Relaxed crystal structures

ZnHfO3 (R-3c), relaxed in HSE06:
{"group": "R-3c", "cell": {"a": 5.325, "c": 14.485}, "sites": [["Zn", "6a", 0, 0, 0.25], ["Hf", "6b", 0, 0, 0], ["O", "18e", 0.3607, 0, 0.25]]}

Zn16PdHf15O48 (R3), relaxed in HSE06:
{"group": "R3", "cell": {"a": 10.561, "c": 28.612}, "sites": [["Pd", "3a", 0, 0, -0.0037], ["Hf", "3a", 0, 0, 0.2507], ["Hf", "3a", 0, 0, 0.4999], ["Hf", "3a", 0, 0, 0.7503], ["Hf", "9b", 0.4993, -0.0004, -0.0002], ["Hf", "9b", 0.5013, 0.0001, 0.2499], ["Hf", "9b", 0.4993, -0.0004, 0.4997], ["Hf", "9b", 0.4966, -0.0029, 0.7498], ["Zn", "3a", 0, 0, 0.1417], ["Zn", "3a", 0, 0, 0.3903], ["Zn", "3a", 0, 0, 0.6413], ["Zn", "3a", 0, 0, 0.8909], ["Zn", "9b", 0.5017, -0.0003, 0.1396], ["Zn", "9b", 0.5052, 0.0057, 0.3874], ["Zn", "9b", 0.4991, -0.0051, 0.6423], ["Zn", "9b", 0.4993, -0.0009, 0.8908], ["O", "9b", 0.1831, 0.0102, 0.1188], ["O", "9b", 0.6857, 0.0107, 0.1175], ["O", "9b", 0.1834, 0.5087, 0.1184], ["O", "9b", 0.6815, 0.5082, 0.1192], ["O", "9b", 0.1833, 0.0091, 0.6186], ["O", "9b", 0.685, 0.0117, 0.618], ["O", "9b", 0.1892, 0.5132, 0.6202], ["O", "9b", 0.6803, 0.5091, 0.6192], ["O", "9b", 0.989, 0.8146, 0.3686], ["O", "9b", 0.4899, 0.8176, 0.3683], ["O", "9b", 0.9919, 0.3183, 0.369], ["O", "9b", 0.4939, 0.3135, 0.366], ["O", "9b", 0.9902, 0.8164, 0.8686], ["O", "9b", 0.4898, 0.8162, 0.8686], ["O", "9b", 0.9914, 0.3162, 0.8697], ["O", "9b", 0.4895, 0.3162, 0.8684]]}

Zn16Hf15WO48 (R3), relaxed in HSE06:
{"group": "R3", "cell": {"a": 10.571, "c": 28.683}, "sites": [["W", "3a", 0, 0, -0.0016], ["Hf", "3a", 0, 0, 0.2501], ["Hf", "3a", 0, 0, 0.5001], ["Hf", "3a", 0, 0, 0.7501], ["Hf", "9b", 0.5003, -0.0004, 0], ["Hf", "9b", 0.5006, 0, 0.2501], ["Hf", "9b", 0.5002, 0.0001, 0.4998], ["Hf", "9b", 0.4992, -0.0016, 0.7499], ["Zn", "3a", 0, 0, 0.1404], ["Zn", "3a", 0, 0, 0.3911], ["Zn", "3a", 0, 0, 0.6408], ["Zn", "3a", 0, 0, 0.8889], ["Zn", "9b", 0.4998, -0.0004, 0.1402], ["Zn", "9b", 0.5013, 0.0023, 0.389], ["Zn", "9b", 0.498, -0.002, 0.6411], ["Zn", "9b", 0.4988, -0.0005, 0.8905], ["O", "9b", 0.1837, 0.0098, 0.1189], ["O", "9b", 0.6836, 0.01, 0.1184], ["O", "9b", 0.1838, 0.5094, 0.1186], ["O", "9b", 0.683, 0.5092, 0.1188], ["O", "9b", 0.1838, 0.01, 0.6186], ["O", "9b", 0.6823, 0.0093, 0.6189], ["O", "9b", 0.187, 0.5108, 0.6197], ["O", "9b", 0.6833, 0.5101, 0.6186], ["O", "9b", 0.9894, 0.8155, 0.3686], ["O", "9b", 0.4899, 0.817, 0.3684], ["O", "9b", 0.9903, 0.3161, 0.3685], ["O", "9b", 0.4955, 0.3164, 0.3689], ["O", "9b", 0.9904, 0.8165, 0.8688], ["O", "9b", 0.4901, 0.8166, 0.8686], ["O", "9b", 0.9904, 0.3154, 0.869], ["O", "9b", 0.4902, 0.3169, 0.8688]]}

Zn15Hf16RuO48 (R3), relaxed in HSE06:
{"group": "R3", "cell": {"a": 10.567, "c": 28.758}, "sites": [["Ru", "3a", 0, 0, 0.9067], ["Hf", "3a", 0, 0, 0.0032], ["Hf", "3a", 0, 0, 0.2493], ["Hf", "3a", 0, 0, 0.5006], ["Hf", "3a", 0, 0, 0.7496], ["Hf", "9b", 0.5009, 0.0029, -0.0004], ["Hf", "9b", 0.504, 0.007, 0.249], ["Hf", "9b", 0.4993, -0.0016, 0.5002], ["Hf", "9b", 0.5011, 0.0001, 0.7507], ["Zn", "3a", 0, 0, 0.1408], ["Zn", "3a", 0, 0, 0.3901], ["Zn", "3a", 0, 0, 0.6367], ["Zn", "9b", 0.4979, -0.0003, 0.1402], ["Zn", "9b", 0.4964, -0.0023, 0.3916], ["Zn", "9b", 0.5062, 0.0082, 0.6426], ["Zn", "9b", 0.5004, 0.0013, 0.8911], ["O", "9b", 0.1837, 0.0094, 0.1188], ["O", "9b", 0.6816, 0.0094, 0.1193], ["O", "9b", 0.1847, 0.5105, 0.1185], ["O", "9b", 0.6847, 0.5121, 0.1174], ["O", "9b", 0.1844, 0.0086, 0.6179], ["O", "9b", 0.6831, 0.0078, 0.6187], ["O", "9b", 0.1779, 0.5109, 0.6202], ["O", "9b", 0.6861, 0.5104, 0.6182], ["O", "9b", 0.9898, 0.8154, 0.368], ["O", "9b", 0.4901, 0.8166, 0.3686], ["O", "9b", 0.9886, 0.3139, 0.3683], ["O", "9b", 0.4916, 0.3196, 0.3702], ["O", "9b", 0.9923, 0.8212, 0.8687], ["O", "9b", 0.4908, 0.8173, 0.8684], ["O", "9b", 0.9894, 0.3161, 0.868], ["O", "9b", 0.4892, 0.315, 0.8689]]}

Zn15Hf16OsO48 (R3), relaxed in HSE06:
{"group": "R3", "cell": {"a": 10.56, "c": 28.818}, "sites": [["Os", "3a", 0, 0, 0.9083], ["Hf", "3a", 0, 0, 0.0041], ["Hf", "3a", 0, 0, 0.2491], ["Hf", "3a", 0, 0, 0.501], ["Hf", "3a", 0, 0, 0.7491], ["Hf", "9b", 0.5017, 0.0043, -0.0006], ["Hf", "9b", 0.5066, 0.0121, 0.2488], ["Hf", "9b", 0.4998, -0.0007, 0.4999], ["Hf", "9b", 0.5022, 0.0003, 0.7508], ["Zn", "3a", 0, 0, 0.1408], ["Zn", "3a", 0, 0, 0.3901], ["Zn", "3a", 0, 0, 0.6327], ["Zn", "9b", 0.4958, -0.0011, 0.1397], ["Zn", "9b", 0.4945, -0.0031, 0.3914], ["Zn", "9b", 0.5088, 0.0119, 0.6432], ["Zn", "9b", 0.5006, 0.0026, 0.8912], ["O", "9b", 0.1835, 0.0086, 0.1189], ["O", "9b", 0.68, 0.0088, 0.1199], ["O", "9b", 0.1859, 0.5106, 0.1186], ["O", "9b", 0.6852, 0.5126, 0.1171], ["O", "9b", 0.1852, 0.0081, 0.6175], ["O", "9b", 0.6826, 0.0066, 0.6188], ["O", "9b", 0.175, 0.5108, 0.6215], ["O", "9b", 0.6873, 0.5105, 0.6181], ["O", "9b", 0.9899, 0.8152, 0.3678], ["O", "9b", 0.4906, 0.8172, 0.3688], ["O", "9b", 0.9887, 0.3127, 0.3684], ["O", "9b", 0.4923, 0.3211, 0.3711], ["O", "9b", 0.9955, 0.8262, 0.8689], ["O", "9b", 0.491, 0.818, 0.8683], ["O", "9b", 0.9891, 0.3152, 0.8678], ["O", "9b", 0.4883, 0.3138, 0.8692]]}

Zn15Hf16OsO48 (R3), relaxed in r2SCAN:
{"group": "R3", "cell": {"a": 10.546, "c": 28.791}, "sites": [["Os", "3a", 0, 0, 0.9086], ["Hf", "3a", 0, 0, 0.0045], ["Hf", "3a", 0, 0, 0.2491], ["Hf", "3a", 0, 0, 0.5013], ["Hf", "3a", 0, 0, 0.7491], ["Hf", "9b", 0.5019, 0.0047, -0.0006], ["Hf", "9b", 0.5072, 0.0131, 0.2489], ["Hf", "9b", 0.5002, 0, 0.4998], ["Hf", "9b", 0.5027, 0.0006, 0.7509], ["Zn", "3a", 0, 0, 0.1408], ["Zn", "3a", 0, 0, 0.3904], ["Zn", "3a", 0, 0, 0.632], ["Zn", "9b", 0.4954, -0.0011, 0.14], ["Zn", "9b", 0.494, -0.0033, 0.3914], ["Zn", "9b", 0.5093, 0.0129, 0.6435], ["Zn", "9b", 0.5004, 0.0028, 0.8914], ["O", "9b", 0.1829, 0.0084, 0.1189], ["O", "9b", 0.6791, 0.0087, 0.1199], ["O", "9b", 0.1856, 0.5108, 0.1186], ["O", "9b", 0.6848, 0.5127, 0.117], ["O", "9b", 0.1849, 0.008, 0.6174], ["O", "9b", 0.6819, 0.0063, 0.6188], ["O", "9b", 0.1735, 0.5104, 0.6219], ["O", "9b", 0.6872, 0.5107, 0.6179], ["O", "9b", 0.9901, 0.8158, 0.3678], ["O", "9b", 0.4906, 0.8177, 0.3687], ["O", "9b", 0.9887, 0.3128, 0.3684], ["O", "9b", 0.4923, 0.3218, 0.3712], ["O", "9b", 0.9959, 0.8273, 0.8686], ["O", "9b", 0.4908, 0.8186, 0.8682], ["O", "9b", 0.9891, 0.3154, 0.8677], ["O", "9b", 0.4882, 0.3141, 0.8693]]}

Zn15PtHf16O48 (P1), relaxed in HSE06:
{"group": "P1", "cell": {"a": 11.355, "b": 11.349, "c": 11.46, "alpha": 55.21, "beta": 55.59, "gamma": 55.54}, "sites": [["Pt", "1a", 0.9027, 0.9003, 0.9088], ["Hf", "1a", -0.0101, 0.0061, 0.0104], ["Hf", "1a", 0.501, -0.0016, -0.0002], ["Hf", "1a", 0.0011, 0.5023, -0.0016], ["Hf", "1a", -0.0013, 0.0011, 0.4943], ["Hf", "1a", 0.4988, 0.502, -0.0046], ["Hf", "1a", 0.5012, -0.0026, 0.5039], ["Hf", "1a", -0.0014, 0.5, 0.4997], ["Hf", "1a", 0.5004, 0.5029, 0.4987], ["Hf", "1a", 0.2448, 0.251, 0.2528], ["Hf", "1a", 0.7522, 0.2517, 0.248], ["Hf", "1a", 0.2521, 0.7474, 0.2481], ["Hf", "1a", 0.249, 0.254, 0.7505], ["Hf", "1a", 0.75, 0.7611, 0.2473], ["Hf", "1a", 0.7464, 0.2483, 0.7469], ["Hf", "1a", 0.2474, 0.7498, 0.7431], ["Hf", "1a", 0.7445, 0.7518, 0.7532], ["Zn", "1a", 0.1453, 0.14, 0.1383], ["Zn", "1a", 0.6219, 0.1549, 0.1452], ["Zn", "1a", 0.1417, 0.6384, 0.1423], ["Zn", "1a", 0.1453, 0.1426, 0.6427], ["Zn", "1a", 0.6414, 0.6429, 0.1445], ["Zn", "1a", 0.635, 0.1385, 0.6299], ["Zn", "1a", 0.1284, 0.6467, 0.6321], ["Zn", "1a", 0.6379, 0.6355, 0.6395], ["Zn", "1a", 0.3945, 0.386, 0.3869], ["Zn", "1a", 0.8879, 0.3923, 0.3884], ["Zn", "1a", 0.3915, 0.8949, 0.3878], ["Zn", "1a", 0.3923, 0.388, 0.891], ["Zn", "1a", 0.8912, 0.8845, 0.3876], ["Zn", "1a", 0.8929, 0.3988, 0.8846], ["Zn", "1a", 0.3831, 0.8927, 0.8924], ["O", "1a", 0.3023, 0.443, 0.1117], ["O", "1a", 0.8009, 0.449, 0.1134], ["O", "1a", 0.3045, 0.9433, 0.1062], ["O", "1a", 0.7864, 0.9573, 0.1591], ["O", "1a", 0.2974, 0.4523, 0.6114], ["O", "1a", 0.8023, 0.4412, 0.6108], ["O", "1a", 0.2986, 0.9453, 0.6171], ["O", "1a", 0.801, 0.9443, 0.614], ["O", "1a", 0.1071, 0.3009, 0.4471], ["O", "1a", 0.0977, 0.8061, 0.4332], ["O", "1a", 0.1119, 0.3044, 0.9441], ["O", "1a", 0.1014, 0.8017, 0.9462], ["O", "1a", 0.6062, 0.3074, 0.4404], ["O", "1a", 0.6104, 0.8024, 0.4479], ["O", "1a", 0.608, 0.3019, 0.9414], ["O", "1a", 0.6083, 0.8004, 0.9479], ["O", "1a", 0.4368, 0.1078, 0.312], ["O", "1a", 0.4452, 0.1118, 0.8019], ["O", "1a", 0.9472, 0.1135, 0.2964], ["O", "1a", 0.9443, 0.1006, 0.8048], ["O", "1a", 0.4441, 0.6106, 0.3032], ["O", "1a", 0.443, 0.6077, 0.803], ["O", "1a", 0.944, 0.6114, 0.3025], ["O", "1a", 0.9414, 0.6035, 0.8056], ["O", "1a", 0.3601, 0.1926, 0.0543], ["O", "1a", 0.8644, 0.2035, 0.0483], ["O", "1a", 0.3551, 0.6938, 0.0517], ["O", "1a", 0.8603, 0.7007, 0.0497], ["O", "1a", 0.3588, 0.1948, 0.5562], ["O", "1a", 0.861, 0.1928, 0.5521], ["O", "1a", 0.3841, 0.6923, 0.5474], ["O", "1a", 0.8566, 0.6919, 0.5567], ["O", "1a", 0.0503, 0.3632, 0.1945], ["O", "1a", 0.0563, 0.8554, 0.191], ["O", "1a", 0.0531, 0.3569, 0.6937], ["O", "1a", 0.0898, 0.834, 0.6538], ["O", "1a", 0.5547, 0.3528, 0.1915], ["O", "1a", 0.5546, 0.8628, 0.1933], ["O", "1a", 0.5531, 0.3534, 0.6949], ["O", "1a", 0.5473, 0.8613, 0.7009], ["O", "1a", 0.196, 0.0525, 0.3525], ["O", "1a", 0.1886, 0.0562, 0.8631], ["O", "1a", 0.6919, 0.0542, 0.3781], ["O", "1a", 0.7019, 0.0406, 0.868], ["O", "1a", 0.1971, 0.5478, 0.3598], ["O", "1a", 0.197, 0.5485, 0.8651], ["O", "1a", 0.6957, 0.5566, 0.3566], ["O", "1a", 0.6929, 0.5522, 0.8599]]}

Zn15Hf16OsO48 (P1), relaxed in r2SCAN:
{"group": "P1", "cell": {"a": 9.374, "b": 9.373, "c": 11.367, "alpha": 85.19, "beta": 69.8, "gamma": 96.15}, "sites": [["Os", "1a", 0.1585, 0.238, 0.2771], ["Hf", "1a", -0.0024, -0.0014, 0.0003], ["Hf", "1a", 0.485, 0.2482, 0.1288], ["Hf", "1a", 0.0057, 0.4878, 0.2485], ["Hf", "1a", 0.5003, 0.7513, 0.3766], ["Hf", "1a", 0.0036, 0.0084, 0.49], ["Hf", "1a", 0.5016, 0.2531, 0.6249], ["Hf", "1a", 0.0017, 0.5016, 0.752], ["Hf", "1a", 0.4991, 0.7505, 0.8745], ["Hf", "1a", 0.255, 0.3827, 0.4448], ["Hf", "1a", 0.7522, 0.6273, 0.5627], ["Hf", "1a", 0.2494, 0.8764, 0.6875], ["Hf", "1a", 0.7484, 0.1227, 0.8141], ["Hf", "1a", 0.2484, 0.374, 0.9372], ["Hf", "1a", 0.7498, 0.625, 0.0627], ["Hf", "1a", 0.2452, 0.8745, 0.187], ["Hf", "1a", 0.7521, 0.1253, 0.3083], ["Zn", "1a", 0.6496, 0.4672, 0.37], ["Zn", "1a", 0.1376, 0.7183, 0.5], ["Zn", "1a", 0.6424, 0.9626, 0.6188], ["Zn", "1a", 0.141, 0.2076, 0.749], ["Zn", "1a", 0.6405, 0.4596, 0.8741], ["Zn", "1a", 0.1364, 0.708, 0.9966], ["Zn", "1a", 0.6366, 0.9619, 0.1198], ["Zn", "1a", 0.3931, 0.5883, 0.685], ["Zn", "1a", 0.8926, 0.836, 0.8017], ["Zn", "1a", 0.3902, 0.0861, 0.9294], ["Zn", "1a", 0.8789, 0.335, 0.0571], ["Zn", "1a", 0.3946, 0.6007, 0.1827], ["Zn", "1a", 0.8874, 0.8247, 0.3063], ["Zn", "1a", 0.4031, 0.0866, 0.4364], ["Zn", "1a", 0.8848, 0.3366, 0.5717], ["O", "1a", 0.2903, 0.0949, 0.1613], ["O", "1a", 0.8021, 0.3453, 0.2778], ["O", "1a", 0.2989, 0.6011, 0.4132], ["O", "1a", 0.8042, 0.8483, 0.5287], ["O", "1a", 0.3039, 0.0973, 0.6554], ["O", "1a", 0.8033, 0.345, 0.7807], ["O", "1a", 0.3007, 0.5959, 0.9075], ["O", "1a", 0.7989, 0.846, 0.0344], ["O", "1a", 0.1162, 0.3486, 0.1239], ["O", "1a", 0.6076, 0.608, 0.2484], ["O", "1a", 0.1052, 0.8559, 0.3717], ["O", "1a", 0.6081, 0.1078, 0.4951], ["O", "1a", 0.112, 0.3563, 0.6282], ["O", "1a", 0.6095, 0.6058, 0.7489], ["O", "1a", 0.1073, 0.8553, 0.873], ["O", "1a", 0.6037, 0.1068, 0.9981], ["O", "1a", 0.9491, 0.0912, 0.3362], ["O", "1a", 0.4517, 0.3387, 0.4669], ["O", "1a", 0.9455, 0.5817, 0.5947], ["O", "1a", 0.4459, 0.8329, 0.7164], ["O", "1a", 0.944, 0.0786, 0.8418], ["O", "1a", 0.4432, 0.3284, 0.9657], ["O", "1a", 0.9433, 0.5766, 0.0938], ["O", "1a", 0.4419, 0.8297, 0.2178], ["O", "1a", 0.3614, 0.3893, 0.2402], ["O", "1a", 0.8572, 0.6163, 0.3643], ["O", "1a", 0.3605, 0.8754, 0.4897], ["O", "1a", 0.8597, 0.1231, 0.6134], ["O", "1a", 0.3595, 0.3759, 0.7388], ["O", "1a", 0.86, 0.6264, 0.8643], ["O", "1a", 0.3583, 0.8763, 0.989], ["O", "1a", 0.8561, 0.1251, 0.1108], ["O", "1a", 0.0463, 0.3847, 0.4001], ["O", "1a", 0.5533, 0.6379, 0.5133], ["O", "1a", 0.0547, 0.8855, 0.6316], ["O", "1a", 0.5535, 0.1338, 0.7599], ["O", "1a", 0.0482, 0.385, 0.8916], ["O", "1a", 0.5527, 0.6378, 0.0111], ["O", "1a", 0.0481, 0.8802, 0.1367], ["O", "1a", 0.5506, 0.135, 0.2594], ["O", "1a", 0.2072, 0.1504, 0.4368], ["O", "1a", 0.6952, 0.4009, 0.5612], ["O", "1a", 0.1958, 0.6499, 0.6864], ["O", "1a", 0.6953, 0.8987, 0.808], ["O", "1a", 0.1942, 0.1482, 0.9288], ["O", "1a", 0.6866, 0.4001, 0.0563], ["O", "1a", 0.1921, 0.6474, 0.1842], ["O", "1a", 0.6968, 0.8995, 0.3087]]}

Zn15PdHf16O48 (P1), relaxed in HSE06:
{"group": "P1", "cell": {"a": 11.353, "b": 11.341, "c": 11.434, "alpha": 55.32, "beta": 55.61, "gamma": 55.55}, "sites": [["Pd", "1a", 0.9012, 0.9005, 0.9039], ["Hf", "1a", -0.0069, 0.0052, 0.008], ["Hf", "1a", 0.5009, -0.0016, 0.0002], ["Hf", "1a", 0.0001, 0.5032, -0.001], ["Hf", "1a", -0.0007, 0.0008, 0.4951], ["Hf", "1a", 0.499, 0.5015, -0.0037], ["Hf", "1a", 0.5007, -0.0016, 0.5031], ["Hf", "1a", -0.0006, 0.4995, 0.4997], ["Hf", "1a", 0.5003, 0.5019, 0.4985], ["Hf", "1a", 0.2459, 0.2512, 0.2518], ["Hf", "1a", 0.7517, 0.2511, 0.2488], ["Hf", "1a", 0.2522, 0.7473, 0.2481], ["Hf", "1a", 0.2493, 0.2539, 0.7499], ["Hf", "1a", 0.749, 0.757, 0.25], ["Hf", "1a", 0.7464, 0.2487, 0.7484], ["Hf", "1a", 0.2497, 0.7493, 0.7432], ["Hf", "1a", 0.7457, 0.7518, 0.7521], ["Zn", "1a", 0.1443, 0.1406, 0.1381], ["Zn", "1a", 0.6268, 0.1513, 0.1452], ["Zn", "1a", 0.14, 0.6402, 0.1401], ["Zn", "1a", 0.1432, 0.142, 0.6434], ["Zn", "1a", 0.6421, 0.6426, 0.1428], ["Zn", "1a", 0.6373, 0.1396, 0.6344], ["Zn", "1a", 0.1303, 0.6472, 0.6343], ["Zn", "1a", 0.6398, 0.6368, 0.6405], ["Zn", "1a", 0.3941, 0.3867, 0.3869], ["Zn", "1a", 0.889, 0.3912, 0.3897], ["Zn", "1a", 0.3908, 0.8949, 0.388], ["Zn", "1a", 0.3916, 0.3882, 0.8906], ["Zn", "1a", 0.8919, 0.8856, 0.3887], ["Zn", "1a", 0.8926, 0.3977, 0.8865], ["Zn", "1a", 0.3858, 0.8928, 0.892], ["O", "1a", 0.3015, 0.4443, 0.1108], ["O", "1a", 0.8013, 0.4478, 0.1116], ["O", "1a", 0.3037, 0.9435, 0.1063], ["O", "1a", 0.7912, 0.9534, 0.1453], ["O", "1a", 0.2975, 0.4518, 0.6111], ["O", "1a", 0.8025, 0.4416, 0.6101], ["O", "1a", 0.2994, 0.9457, 0.6151], ["O", "1a", 0.8013, 0.9447, 0.6114], ["O", "1a", 0.1074, 0.3004, 0.447], ["O", "1a", 0.1003, 0.8052, 0.4348], ["O", "1a", 0.1107, 0.3046, 0.9439], ["O", "1a", 0.0991, 0.8037, 0.9444], ["O", "1a", 0.6069, 0.305, 0.4419], ["O", "1a", 0.6101, 0.8022, 0.4477], ["O", "1a", 0.6076, 0.3017, 0.9426], ["O", "1a", 0.6074, 0.8009, 0.947], ["O", "1a", 0.4385, 0.108, 0.3097], ["O", "1a", 0.4445, 0.1111, 0.8023], ["O", "1a", 0.9469, 0.1121, 0.297], ["O", "1a", 0.9429, 0.1007, 0.8055], ["O", "1a", 0.4451, 0.6093, 0.3021], ["O", "1a", 0.444, 0.6075, 0.8023], ["O", "1a", 0.9444, 0.6101, 0.3027], ["O", "1a", 0.9417, 0.6048, 0.805], ["O", "1a", 0.3594, 0.1931, 0.054], ["O", "1a", 0.8633, 0.2016, 0.0489], ["O", "1a", 0.355, 0.6945, 0.051], ["O", "1a", 0.8575, 0.6998, 0.0515], ["O", "1a", 0.3591, 0.1952, 0.555], ["O", "1a", 0.86, 0.1927, 0.5525], ["O", "1a", 0.3802, 0.6928, 0.5471], ["O", "1a", 0.857, 0.6922, 0.5557], ["O", "1a", 0.0505, 0.3626, 0.1945], ["O", "1a", 0.0554, 0.8553, 0.1917], ["O", "1a", 0.0526, 0.3564, 0.6943], ["O", "1a", 0.0844, 0.8378, 0.6604], ["O", "1a", 0.5544, 0.3538, 0.1917], ["O", "1a", 0.5536, 0.8617, 0.194], ["O", "1a", 0.5526, 0.3541, 0.6946], ["O", "1a", 0.5486, 0.8608, 0.6991], ["O", "1a", 0.1956, 0.0529, 0.3531], ["O", "1a", 0.1903, 0.0552, 0.8612], ["O", "1a", 0.6933, 0.0533, 0.3708], ["O", "1a", 0.6992, 0.0443, 0.864], ["O", "1a", 0.1969, 0.5482, 0.3599], ["O", "1a", 0.1965, 0.5493, 0.8639], ["O", "1a", 0.6958, 0.5544, 0.3576], ["O", "1a", 0.6932, 0.5524, 0.859]]}

Zn15Hf16SnO48 (R3), relaxed in HSE06:
{"group": "R3", "cell": {"a": 10.65, "c": 28.704}, "sites": [["Sn", "3a", 0, 0, 0.8825], ["Hf", "3a", 0, 0, -0.0013], ["Hf", "3a", 0, 0, 0.2508], ["Hf", "3a", 0, 0, 0.4994], ["Hf", "3a", 0, 0, 0.7509], ["Hf", "9b", 0.4994, -0.0006, 0.0004], ["Hf", "9b", 0.496, -0.0112, 0.25], ["Hf", "9b", 0.5023, 0.0085, 0.4986], ["Hf", "9b", 0.4975, 0.0024, 0.7489], ["Zn", "3a", 0, 0, 0.1408], ["Zn", "3a", 0, 0, 0.3893], ["Zn", "3a", 0, 0, 0.6424], ["Zn", "9b", 0.5091, 0.0034, 0.1397], ["Zn", "9b", 0.5079, 0.0033, 0.3885], ["Zn", "9b", 0.4973, -0.0044, 0.6382], ["Zn", "9b", 0.498, -0.0027, 0.8894], ["O", "9b", 0.1804, 0.0079, 0.1177], ["O", "9b", 0.6906, 0.0108, 0.1153], ["O", "9b", 0.1784, 0.5089, 0.1188], ["O", "9b", 0.683, 0.5062, 0.1214], ["O", "9b", 0.1824, 0.0112, 0.62], ["O", "9b", 0.6841, 0.0104, 0.6196], ["O", "9b", 0.1859, 0.5055, 0.6171], ["O", "9b", 0.682, 0.5093, 0.6193], ["O", "9b", 0.9905, 0.8178, 0.369], ["O", "9b", 0.4912, 0.8156, 0.3696], ["O", "9b", 0.9929, 0.3221, 0.369], ["O", "9b", 0.4878, 0.3103, 0.3662], ["O", "9b", 0.9843, 0.7802, 0.8655], ["O", "9b", 0.4851, 0.8141, 0.8683], ["O", "9b", 0.9937, 0.3162, 0.87], ["O", "9b", 0.5023, 0.3251, 0.8706]]}

Zn15Hf16GeO48 (R3), relaxed in r2SCAN:
{"group": "R3", "cell": {"a": 10.606, "c": 28.665}, "sites": [["Ge", "3a", 0, 0, 0.8882], ["Hf", "3a", 0, 0, -0.0003], ["Hf", "3a", 0, 0, 0.2506], ["Hf", "3a", 0, 0, 0.4997], ["Hf", "3a", 0, 0, 0.7507], ["Hf", "9b", 0.4999, -0.0002, 0.0003], ["Hf", "9b", 0.4974, -0.0067, 0.2502], ["Hf", "9b", 0.5011, 0.0052, 0.4992], ["Hf", "9b", 0.4986, 0.0018, 0.7496], ["Zn", "3a", 0, 0, 0.1408], ["Zn", "3a", 0, 0, 0.3899], ["Zn", "3a", 0, 0, 0.6418], ["Zn", "9b", 0.5058, 0.0025, 0.1405], ["Zn", "9b", 0.5045, 0.0019, 0.3896], ["Zn", "9b", 0.4987, -0.0017, 0.6398], ["Zn", "9b", 0.4989, -0.0015, 0.8903], ["O", "9b", 0.1814, 0.009, 0.1179], ["O", "9b", 0.6871, 0.0101, 0.1167], ["O", "9b", 0.1797, 0.5096, 0.1186], ["O", "9b", 0.6829, 0.5079, 0.12], ["O", "9b", 0.1825, 0.0115, 0.6192], ["O", "9b", 0.683, 0.0101, 0.619], ["O", "9b", 0.1833, 0.5054, 0.6184], ["O", "9b", 0.6827, 0.5097, 0.6189], ["O", "9b", 0.9898, 0.8174, 0.3686], ["O", "9b", 0.4905, 0.8166, 0.3691], ["O", "9b", 0.992, 0.3201, 0.3687], ["O", "9b", 0.4888, 0.3133, 0.3674], ["O", "9b", 0.9853, 0.7958, 0.8662], ["O", "9b", 0.4873, 0.8157, 0.8684], ["O", "9b", 0.9925, 0.317, 0.8695], ["O", "9b", 0.4969, 0.3218, 0.8696]]}

PbZn16Hf15O48 (R3), relaxed in r2SCAN:
{"group": "R3", "cell": {"a": 10.582, "c": 28.666}, "sites": [["Pb", "3a", 0, 0, 0.0007], ["Hf", "3a", 0, 0, 0.2502], ["Hf", "3a", 0, 0, 0.5002], ["Hf", "3a", 0, 0, 0.75], ["Hf", "9b", 0.4993, -0.0001, 0], ["Hf", "9b", 0.5, -0.001, 0.2498], ["Hf", "9b", 0.5004, 0.0005, 0.5001], ["Hf", "9b", 0.5004, 0.0019, 0.7506], ["Zn", "3a", 0, 0, 0.1409], ["Zn", "3a", 0, 0, 0.3901], ["Zn", "3a", 0, 0, 0.6406], ["Zn", "3a", 0, 0, 0.8906], ["Zn", "9b", 0.5007, 0.0013, 0.1408], ["Zn", "9b", 0.4975, -0.0028, 0.3909], ["Zn", "9b", 0.5028, 0.0014, 0.6413], ["Zn", "9b", 0.4998, -0.0004, 0.8908], ["O", "9b", 0.1826, 0.0099, 0.118], ["O", "9b", 0.6827, 0.0091, 0.1188], ["O", "9b", 0.1826, 0.5108, 0.1186], ["O", "9b", 0.6843, 0.5109, 0.1181], ["O", "9b", 0.1829, 0.0093, 0.6185], ["O", "9b", 0.6852, 0.0114, 0.6179], ["O", "9b", 0.178, 0.5085, 0.6168], ["O", "9b", 0.6828, 0.5095, 0.6185], ["O", "9b", 0.991, 0.8178, 0.3686], ["O", "9b", 0.4902, 0.8155, 0.3684], ["O", "9b", 0.9897, 0.3164, 0.3686], ["O", "9b", 0.4801, 0.3171, 0.3678], ["O", "9b", 0.9894, 0.8163, 0.8678], ["O", "9b", 0.4897, 0.8165, 0.8683], ["O", "9b", 0.9898, 0.3171, 0.8681], ["O", "9b", 0.4907, 0.3175, 0.8685]]}
